Relaxed structures from a DFT study of Si on Hf's site next to interstitial O in HfO2 (P21/c); on the O site with 3 Hf at 2.04 to 2.14 Å

They can include metastable forms, forms that only their symmetry keeps from distorting, and reference structures, such as a clean host or a free molecule. Many lattices were held, and may come from another functional. Learned potentials proposed many of the starting structures, and made any amorphous part.

A supercell with the defect (95 Hf, 193 O and 1 Si atoms, charge -2), relaxed in r2SCAN:
289
Lattice="11.9564 0 -10.4611 -14.476 -5.1816 -5.2033 -8.4978 10.3633 -10.4339" pbc="T T T"
Hf -10.132 5.399 -24.57
O -6.606 6.537 -23.614
O -11.21 3.86 -23.375
O -9.394 6.053 -22.676
O -4.343 6.05 -22.643
Hf -12.781 4.967 -22.395
Hf -7.653 4.975 -22.397
Hf -5.488 7.588 -21.939
O -8.833 3.466 -21.696
O -7.047 1.229 -21.001
O -7.023 6.423 -21.01
O -1.88 6.478 -20.968
O -11.647 3.933 -20.768
O -6.486 3.874 -20.787
O -1.418 9.113 -20.771
O -3.767 4.787 -20.193
O -9.815 1.737 -20.073
O -4.727 1.674 -20.144
O -9.819 6.919 -20.082
O 0.417 6.897 -20.076
O -4.837 7.089 -19.966
Hf -13.211 2.805 -19.783
Hf -8.083 2.816 -19.797
Hf -3.1 2.855 -19.812
Hf -3.007 7.969 -19.773
Hf 2.125 7.984 -19.815
Hf -5.885 0.201 -19.371
Hf -5.57 5.223 -19.369
Hf -10.995 5.405 -19.356
Hf -0.808 5.389 -19.366
Hf -16.105 5.398 -19.34
O -14.381 4.322 -19.062
O -9.302 4.315 -19.096
O 0.96 9.507 -19.092
O -2.325 1.347 -18.414
O -7.392 1.358 -18.398
O -12.575 6.518 -18.364
O -7.416 6.511 -18.36
O 2.787 6.525 -18.403
O -4.562 3.545 -18.264
O -2.353 6.506 -18.33
O -6.945 -1.334 -18.15
O -7.031 3.871 -18.195
O -1.897 3.861 -18.212
O -1.846 9.023 -18.156
O -17.173 3.86 -18.14
O -12.072 3.858 -18.142
O -10.228 0.886 -17.455
O -5.102 0.856 -17.45
O 0.002 0.872 -17.489
O -0.022 6.044 -17.47
O 5.087 6.05 -17.479
O -10.249 6.063 -17.47
O -5.061 5.941 -17.444
O -15.366 6.053 -17.443
Hf -8.488 -0.168 -17.175
Hf -3.375 -0.228 -17.207
Hf -18.748 4.967 -17.168
Hf -13.64 4.966 -17.16
Hf -8.509 4.982 -17.214
Hf 1.698 4.966 -17.204
Hf -3.311 4.853 -17.038
Hf -6.009 2.558 -16.896
Hf -6.276 7.485 -16.784
Hf 3.92 7.562 -16.759
Hf -11.412 2.39 -16.727
Hf -1.2 2.385 -16.749
Hf -11.427 7.548 -16.728
Hf -1.203 7.539 -16.736
O -4.587 -1.732 -16.477
O 0.61 3.408 -16.52
O -9.684 3.479 -16.461
O -4.582 8.609 -16.492
O 0.522 8.644 -16.482
O -14.822 3.488 -16.421
O -2.626 1.14 -15.871
O -4.299 3.369 -15.871
O -2.774 -3.946 -15.77
O 2.367 1.247 -15.78
O -7.866 1.258 -15.767
O -7.871 6.422 -15.755
O 2.348 6.443 -15.784
O -12.977 1.278 -15.745
O -1.934 4.06 -15.661
O -13.002 6.436 -15.743
O -2.785 6.45 -15.721
O -7.284 3.926 -15.588
O 2.874 3.937 -15.559
O -7.371 9.074 -15.557
O -7.393 -1.272 -15.548
O -2.272 -1.315 -15.546
O -17.621 3.939 -15.533
O -12.501 3.929 -15.525
O -2.283 9.109 -15.545
O -0.457 -3.458 -14.856
O -0.411 1.739 -14.865
O 4.658 1.728 -14.851
O -5.521 6.81 -14.877
O -0.448 6.923 -14.85
O -5.576 -3.458 -14.847
O -15.806 1.748 -14.795
O -10.656 1.73 -14.843
O -5.638 1.733 -14.826
O -15.809 6.929 -14.822
O -10.687 6.902 -14.835
Hf -8.977 -2.376 -14.578
Hf -3.859 -2.356 -14.58
Hf 1.251 -2.358 -14.58
Hf -19.184 2.818 -14.557
Hf -8.914 2.799 -14.615
Hf 1.285 2.828 -14.594
Hf 6.379 2.808 -14.58
Hf -8.956 7.976 -14.578
Hf -3.834 7.972 -14.567
Hf -14.093 2.85 -14.511
Si -4.41 2.697 -14.345
Hf -1.663 0.276 -14.221
Hf -11.857 0.238 -14.125
Hf -6.818 0.196 -14.149
Hf 3.477 0.219 -14.141
Hf -16.977 5.414 -14.112
Hf -11.88 5.387 -14.093
Hf -6.743 5.376 -14.124
Hf -1.624 5.374 -14.125
Hf 3.502 5.407 -14.146
O -10.133 -0.857 -13.856
O -5.049 -0.84 -13.875
O 0.059 -0.82 -13.907
O -10.127 4.314 -13.862
O 0.147 4.342 -13.853
O 5.237 4.343 -13.882
O -5.026 9.478 -13.863
O -20.367 4.32 -13.846
O -15.25 4.381 -13.83
O -5.062 4.046 -13.647
O -3.402 1.715 -13.402
O -3.195 -3.801 -13.158
O -8.337 1.334 -13.152
O 7.028 1.334 -13.173
O 1.906 1.354 -13.171
O -8.286 6.494 -13.171
O 1.938 6.531 -13.163
O -13.439 1.334 -13.143
O -13.442 6.525 -13.114
O -3.216 6.546 -13.133
O -7.819 3.835 -12.951
O -12.93 -1.34 -12.929
O -7.829 -1.331 -12.935
O 2.354 -1.307 -12.937
O -2.75 -1.233 -12.95
O -18.055 3.849 -12.934
O -12.952 3.864 -12.909
O 2.443 3.863 -12.944
O -7.821 9.01 -12.939
O -2.587 4.055 -12.785
O -6.021 0.894 -12.258
O -1.023 0.9 -12.306
O 9.342 0.86 -12.256
O -5.964 6.047 -12.276
O -6.004 -4.309 -12.234
O -16.3 0.718 -12.203
O -11.128 0.864 -12.228
O 4.22 0.862 -12.241
O -11.102 6.052 -12.227
O -0.822 6.118 -12.229
Hf -9.413 -0.205 -11.953
Hf -4.34 -0.219 -11.962
Hf 0.771 -0.18 -11.994
Hf 5.943 -0.226 -11.965
Hf -9.405 4.946 -11.97
Hf 0.859 4.993 -11.966
Hf -14.504 -0.221 -11.941
Hf -4.237 4.964 -11.9
Hf -14.639 4.933 -11.793
Hf -17.409 2.328 -11.56
Hf -2.071 2.474 -11.56
Hf -7.195 -2.812 -11.522
Hf -2.064 -2.781 -11.533
Hf -12.332 2.392 -11.507
Hf -7.184 2.387 -11.506
Hf 3.056 2.392 -11.544
Hf 8.167 2.37 -11.543
O -15.557 3.14 -11.498
Hf -12.302 7.546 -11.509
Hf -7.162 7.539 -11.529
Hf -2.048 7.563 -11.521
O -0.353 -1.708 -11.278
O 4.774 -1.743 -11.26
O -0.315 3.467 -11.257
O 4.787 3.471 -11.271
O -5.447 8.633 -11.252
O -10.568 -1.736 -11.245
O -5.467 -1.707 -11.247
O -10.564 3.442 -11.25
O -5.483 3.49 -11.163
O -10.567 8.637 -11.241
O -3.639 -3.915 -10.552
O -3.625 1.27 -10.632
O 1.459 1.273 -10.579
O 6.587 1.255 -10.561
O -8.736 6.432 -10.559
O -8.747 -3.928 -10.546
O -13.861 1.232 -10.527
O -8.744 1.255 -10.541
O -3.612 6.444 -10.528
O 1.931 -1.221 -10.351
O -13.367 -1.272 -10.317
O -8.26 -1.258 -10.322
O -3.156 -1.255 -10.329
O -13.321 3.894 -10.313
O -8.261 3.924 -10.326
O -3.159 3.913 -10.279
O 1.985 3.938 -10.334
O -8.243 9.094 -10.326
O -1.324 1.742 -9.654
O -11.55 -3.466 -9.616
O -6.434 -3.452 -9.63
O -11.535 1.715 -9.63
O -6.434 1.701 -9.623
O 3.771 1.744 -9.64
O -6.417 6.889 -9.642
Hf 0.452 -2.431 -9.351
Hf 0.415 2.809 -9.364
Hf -14.934 -2.386 -9.343
Hf -9.834 -2.373 -9.342
Hf -4.705 -2.377 -9.339
Hf -9.842 2.812 -9.346
Hf -4.725 2.797 -9.33
Hf -12.736 0.242 -8.909
Hf -7.617 0.209 -8.904
Hf -2.461 0.214 -8.944
Hf 2.613 0.213 -8.931
Hf 7.721 0.211 -8.93
Hf -7.611 5.397 -8.913
Hf -2.483 5.386 -8.904
O -0.75 -0.885 -8.656
O 4.374 -0.801 -8.669
O -0.753 4.321 -8.664
O -16.105 -0.877 -8.646
O -10.993 -0.866 -8.638
O -5.887 -0.873 -8.635
O -11.008 4.324 -8.639
O -5.901 4.301 -8.615
O -4.047 1.303 -7.963
O 1.048 1.328 -7.952
O -9.182 -3.846 -7.935
O -9.172 1.336 -7.932
O 6.16 1.343 -7.948
O -4.076 6.511 -7.948
O -13.783 -1.35 -7.711
O -8.683 -1.337 -7.705
O -3.566 -1.346 -7.717
O 1.567 -1.348 -7.73
O -8.683 3.849 -7.719
O -3.593 3.819 -7.706
O -11.981 -4.332 -7.01
O -1.741 0.845 -7.035
O -6.86 0.862 -7.01
O 3.352 0.859 -7.021
Hf -0.013 -0.245 -6.757
Hf 5.075 -0.222 -6.752
Hf -10.266 -0.212 -6.739
Hf -5.136 -0.226 -6.741
Hf -5.15 4.952 -6.731
Hf -13.157 -2.82 -6.291
Hf -8.041 -2.801 -6.29
Hf -8.045 2.374 -6.299
Hf -2.916 2.355 -6.312
Hf 2.179 2.371 -6.312
O -11.431 -1.735 -6.028
O -6.31 -1.732 -6.021
O -1.203 -1.732 -6.028
O -6.316 3.445 -6.018
O -1.18 3.409 -6.047
O -9.616 -3.917 -5.324
O -4.494 1.247 -5.334
O 0.62 1.23 -5.337
O -9.123 -1.258 -5.087
O -4.004 -1.262 -5.098
O -4.001 3.904 -5.102
O -2.185 1.715 -4.41
Hf -5.574 -2.385 -4.105
Hf -3.359 0.21 -3.69
Hf 1.753 0.197 -3.708
O -6.756 -0.866 -3.405
O -1.63 -0.868 -3.424
O 0.185 1.322 -2.723
O -4.437 -1.327 -2.487
Hf -0.891 -0.228 -1.521

A supercell with the defect (95 Hf, 192 O and 1 Si atoms), relaxed in r2SCAN:
288
Lattice="11.9564 0 -10.4611 -14.476 -5.1816 -5.2033 -8.4978 10.3633 -10.4339" pbc="T T T"
Hf -10.125 5.402 -24.575
O -6.56 6.512 -23.664
O -11.175 3.85 -23.36
O -9.41 6.059 -22.687
O -4.256 6.066 -22.718
Hf -12.763 4.971 -22.396
Hf -7.652 5.074 -22.362
Hf -5.497 7.548 -22.01
O -8.697 3.497 -21.619
O -7.176 6.679 -21.188
O -6.967 1.36 -20.985
O -1.902 6.431 -20.995
O -11.626 3.938 -20.764
O -1.434 9.082 -20.761
O -6.363 4.376 -20.425
O -4.673 1.745 -20.069
O -4.769 6.692 -20.134
O -9.847 6.924 -20.068
O 0.414 6.904 -20.074
O -9.771 1.77 -20.029
Hf -13.2 2.812 -19.787
Hf -2.916 2.758 -19.82
Hf -2.992 7.969 -19.804
Hf 2.145 7.986 -19.794
Hf -8.041 2.888 -19.705
Hf -5.868 0.233 -19.352
Si -5.363 5.318 -19.404
Hf -0.756 5.399 -19.365
Hf -16.113 5.388 -19.349
Hf -11.003 5.418 -19.339
O -14.389 4.311 -19.076
O -9.305 4.329 -19.061
O -4.081 4.322 -19.135
O 0.969 9.492 -19.087
O -7.442 1.286 -18.383
O -2.311 1.323 -18.387
O -12.591 6.525 -18.373
O -2.358 6.5 -18.392
O 2.797 6.525 -18.38
O -7.621 6.6 -18.303
O -6.945 -1.351 -18.166
O -12.086 3.844 -18.154
O -1.863 3.842 -18.151
O -1.849 9.008 -18.178
O -17.193 3.847 -18.141
O -7.067 3.743 -18.039
O -5.254 5.907 -17.779
O -5.12 0.874 -17.461
O -0.01 0.858 -17.465
O -15.368 6.043 -17.458
O -0.024 6.047 -17.469
O 5.118 6.08 -17.46
O -10.245 0.862 -17.447
O -10.302 6.03 -17.431
Hf -8.519 -0.222 -17.183
Hf -3.41 -0.223 -17.186
Hf -3.391 4.944 -17.172
Hf -18.755 4.958 -17.171
Hf -13.641 4.967 -17.176
Hf -8.512 4.988 -17.192
Hf 1.719 4.981 -17.189
Hf -6.362 7.509 -16.828
Hf -1.19 7.557 -16.756
Hf -11.411 2.386 -16.737
Hf -6.328 2.36 -16.724
Hf -1.178 2.364 -16.742
Hf -11.428 7.557 -16.737
Hf 3.986 7.595 -16.72
O -4.59 -1.729 -16.476
O -14.822 3.461 -16.457
O -4.597 3.476 -16.474
O 0.532 3.466 -16.48
O -4.584 8.562 -16.538
O 0.529 8.639 -16.48
O -9.714 3.467 -16.441
O -2.765 -3.927 -15.781
O -7.886 1.246 -15.758
O -12.992 1.26 -15.766
O -2.762 1.256 -15.777
O 2.352 1.262 -15.781
O -12.997 6.44 -15.758
O -2.768 6.417 -15.801
O 2.398 6.462 -15.787
O -7.883 6.432 -15.733
O -7.386 -1.264 -15.55
O -2.273 -1.259 -15.56
O -2.274 3.921 -15.554
O 2.843 3.941 -15.56
O -7.372 9.076 -15.572
O -2.297 9.087 -15.558
O -17.624 3.913 -15.503
O -12.506 3.928 -15.541
O -7.39 3.92 -15.5
O -5.514 6.789 -14.991
O -0.452 -3.457 -14.869
O -0.449 1.731 -14.858
O 4.665 1.725 -14.861
O -15.787 6.895 -14.857
O -0.455 6.908 -14.862
O -5.571 -3.461 -14.848
O -15.792 1.722 -14.839
O -10.686 1.727 -14.836
O -5.563 1.719 -14.829
O -10.687 6.917 -14.83
Hf -8.958 -2.383 -14.572
Hf -3.847 -2.373 -14.578
Hf 1.265 -2.367 -14.604
Hf -14.066 2.803 -14.568
Hf -8.963 2.817 -14.563
Hf -3.847 2.803 -14.57
Hf 1.279 2.817 -14.581
Hf 6.389 2.81 -14.589
Hf -8.957 7.985 -14.571
Hf -3.869 7.963 -14.611
Hf -19.196 2.827 -14.521
Hf -11.85 0.215 -14.133
Hf -6.747 0.212 -14.128
Hf -1.631 0.218 -14.141
Hf 3.48 0.219 -14.146
Hf -16.956 5.399 -14.131
Hf -11.852 5.399 -14.13
Hf -6.746 5.389 -14.134
Hf -1.623 5.397 -14.139
Hf 3.509 5.422 -14.148
O -10.128 -0.868 -13.857
O -5.025 -0.867 -13.861
O 0.09 -0.863 -13.876
O 0.097 4.32 -13.868
O 5.21 4.314 -13.876
O -5.038 9.455 -13.878
O -20.349 4.338 -13.813
O -15.244 4.303 -13.844
O -10.134 4.321 -13.839
O -5.024 4.295 -13.842
O -3.21 -3.846 -13.171
O -13.42 1.333 -13.152
O -3.205 1.338 -13.161
O 1.919 1.343 -13.173
O 7.016 1.322 -13.172
O -13.422 6.516 -13.15
O -3.2 6.516 -13.182
O 1.92 6.516 -13.181
O -8.313 1.335 -13.149
O -8.309 6.519 -13.143
O 2.389 -1.335 -12.964
O 2.414 3.854 -12.952
O -12.927 -1.338 -12.93
O -7.822 -1.346 -12.938
O -2.716 -1.326 -12.949
O -12.928 3.847 -12.929
O -7.823 3.852 -12.912
O -2.702 3.851 -12.943
O -7.817 9.028 -12.939
O -18.053 3.865 -12.818
O -0.882 0.893 -12.264
O 9.34 0.862 -12.255
O -5.976 6.083 -12.264
O -6.005 -4.33 -12.238
O -16.211 0.873 -12.233
O -11.11 0.859 -12.228
O -6.007 0.863 -12.226
O 4.219 0.852 -12.246
O -11.116 6.045 -12.223
O -0.887 6.052 -12.248
Hf -14.485 -0.232 -11.959
Hf -9.385 -0.219 -11.958
Hf -4.282 -0.214 -11.961
Hf 0.823 -0.215 -11.963
Hf 5.93 -0.237 -11.965
Hf -14.5 4.975 -11.963
Hf -4.275 4.966 -11.967
Hf 0.845 4.971 -11.974
Hf -9.386 4.97 -11.948
Hf -7.177 -2.818 -11.526
Hf -2.068 -2.785 -11.52
Hf -17.333 2.356 -11.525
Hf -12.272 2.377 -11.526
Hf -7.176 2.377 -11.516
Hf -2.059 2.377 -11.529
Hf 3.051 2.377 -11.539
Hf 8.16 2.367 -11.543
Hf -12.283 7.554 -11.513
Hf -7.171 7.561 -11.517
Hf -2.067 7.557 -11.532
O -5.459 -1.731 -11.255
O 4.781 3.444 -11.267
O -0.337 3.468 -11.254
O -10.563 -1.731 -11.245
O 4.742 -1.75 -11.216
O -0.41 -1.641 -11.243
O -15.643 3.454 -11.233
O -10.556 3.451 -11.239
O -5.459 3.471 -11.234
O -10.565 8.636 -11.234
O -5.455 8.65 -11.227
O -8.749 -3.943 -10.553
O -3.652 -3.917 -10.553
O 6.597 1.238 -10.564
O -3.632 1.263 -10.551
O 1.474 1.274 -10.56
O -3.63 6.438 -10.556
O -13.85 1.25 -10.543
O -8.745 1.256 -10.539
O -8.737 6.44 -10.534
O -13.36 -1.262 -10.322
O -8.252 -1.258 -10.328
O -3.16 -1.247 -10.328
O 1.988 -1.223 -10.349
O -13.34 3.921 -10.312
O -8.253 3.931 -10.308
O -3.14 3.926 -10.331
O 1.98 3.929 -10.341
O -8.252 9.105 -10.319
O -11.543 -3.466 -9.622
O -6.447 -3.454 -9.626
O -11.549 1.729 -9.615
O -6.435 1.736 -9.615
O -1.319 1.732 -9.634
O 3.798 1.719 -9.642
O -6.426 6.91 -9.62
Hf -9.816 -2.383 -9.353
Hf -4.719 -2.374 -9.353
Hf 0.42 -2.406 -9.356
Hf 0.407 2.808 -9.364
Hf -14.936 -2.377 -9.34
Hf -9.821 2.808 -9.339
Hf -4.708 2.81 -9.345
Hf -12.701 0.199 -8.902
Hf -7.606 0.217 -8.911
Hf -2.484 0.212 -8.916
Hf 2.608 0.215 -8.936
Hf 7.736 0.209 -8.929
Hf -7.603 5.404 -8.899
Hf -2.495 5.395 -8.938
O 4.32 -0.914 -8.657
O -16.103 -0.86 -8.625
O -10.983 -0.868 -8.634
O -5.885 -0.858 -8.636
O -0.769 -0.857 -8.636
O -10.994 4.318 -8.622
O -5.874 4.331 -8.616
O -0.767 4.319 -8.642
O 6.158 1.316 -7.959
O -9.182 -3.853 -7.946
O -9.175 1.339 -7.929
O -4.062 1.34 -7.936
O 1.054 1.341 -7.946
O -4.041 6.519 -7.944
O -13.792 -1.341 -7.711
O -8.678 -1.338 -7.718
O -3.572 -1.331 -7.715
O 1.567 -1.311 -7.738
O -8.679 3.855 -7.703
O -3.564 3.855 -7.715
O -11.978 -4.326 -7.025
O -6.866 0.866 -7.01
O -1.75 0.872 -7.015
O 3.369 0.854 -7.028
Hf -0.028 -0.229 -6.759
Hf 5.072 -0.242 -6.763
Hf -10.239 -0.216 -6.734
Hf -5.139 -0.212 -6.739
Hf -5.124 4.993 -6.731
Hf -13.152 -2.815 -6.301
Hf -8.036 -2.813 -6.311
Hf -8.029 2.381 -6.294
Hf -2.923 2.377 -6.309
Hf 2.194 2.362 -6.315
O -11.425 -1.729 -6.034
O -6.317 -1.721 -6.023
O -1.209 -1.722 -6.022
O -6.308 3.47 -6.026
O -1.201 3.462 -6.032
O -9.603 -3.931 -5.347
O 0.618 1.244 -5.333
O -4.494 1.271 -5.327
O -9.114 -1.253 -5.107
O -4.014 -1.246 -5.097
O -4.01 3.971 -5.11
O -2.192 1.738 -4.404
Hf -5.575 -2.376 -4.13
Hf -3.361 0.219 -3.687
Hf 1.749 0.204 -3.714
O -6.766 -0.888 -3.393
O -1.634 -0.861 -3.418
O 0.184 1.33 -2.727
O -4.442 -1.337 -2.481
Hf -0.893 -0.218 -1.523
